Relaxed structures: PtTe2 on Bi2Te3

In the stack, the two sheets are strained by up to about 3% to share a cell.

The stack (Bi14Pt9Te39), relaxed in r2SCAN+rVV10:
62
Lattice="11.7237 0 0 -5.8619 10.1531 0 0 0 27.9741" pbc="T T F"
Te 0.001 0 7.042
Te 7.537 1.45 7.039
Te 3.349 2.903 7.04
Te -0.84 4.35 7.039
Te 6.7 5.801 7.04
Te 2.514 7.25 7.038
Te -1.675 8.704 7.038
Bi 5.027 0.961 8.731
Bi 0.839 2.418 8.731
Bi 8.378 3.871 8.728
Bi 4.184 5.318 8.728
Bi 0 6.772 8.736
Bi -4.187 8.219 8.73
Bi 3.344 9.669 8.732
Te 2.508 0.488 10.781
Te 10.05 1.928 10.785
Te 5.86 3.384 10.784
Te 1.672 4.835 10.774
Te -2.511 6.283 10.771
Te 5.031 7.739 10.782
Te 0.838 9.186 10.761
Bi -0.003 0.004 12.827
Bi 7.541 1.447 12.814
Bi 3.343 2.892 12.812
Bi -0.827 4.35 12.82
Bi 6.701 5.807 12.805
Bi 2.508 7.261 12.816
Bi -1.677 8.698 12.819
Te 5.003 0.961 14.514
Te 0.827 2.425 14.538
Te 8.377 3.842 14.501
Te 4.187 5.342 14.491
Te 0.002 6.772 14.533
Te -4.162 8.221 14.524
Te 3.351 9.664 14.534
Te 2.276 1.291 18.127
Te 6.194 1.303 18.15
Te 10.08 1.305 18.122
Te 0.308 4.684 18.126
Te -1.645 8.073 18.125
Te 2.259 8.057 18.127
Te 6.153 8.061 18.139
Te 4.219 4.664 18.171
Te 8.119 4.705 18.162
Pt 0.309 0.172 19.556
Pt 4.226 0.172 19.565
Pt 8.136 0.165 19.566
Pt 2.256 3.546 19.571
Pt -1.644 3.556 19.564
Pt 6.178 3.554 19.593
Pt 0.306 6.939 19.561
Pt 4.211 6.934 19.577
Pt -3.602 6.953 19.575
Te 0.3 2.419 20.999
Te 4.213 2.421 21.007
Te 8.141 2.416 21.006
Te -1.647 5.815 21.001
Te 2.25 5.804 21.004
Te 6.172 5.821 21.01
Te -3.598 9.214 21.001
Te 0.318 9.192 21
Te 4.227 9.194 21.001
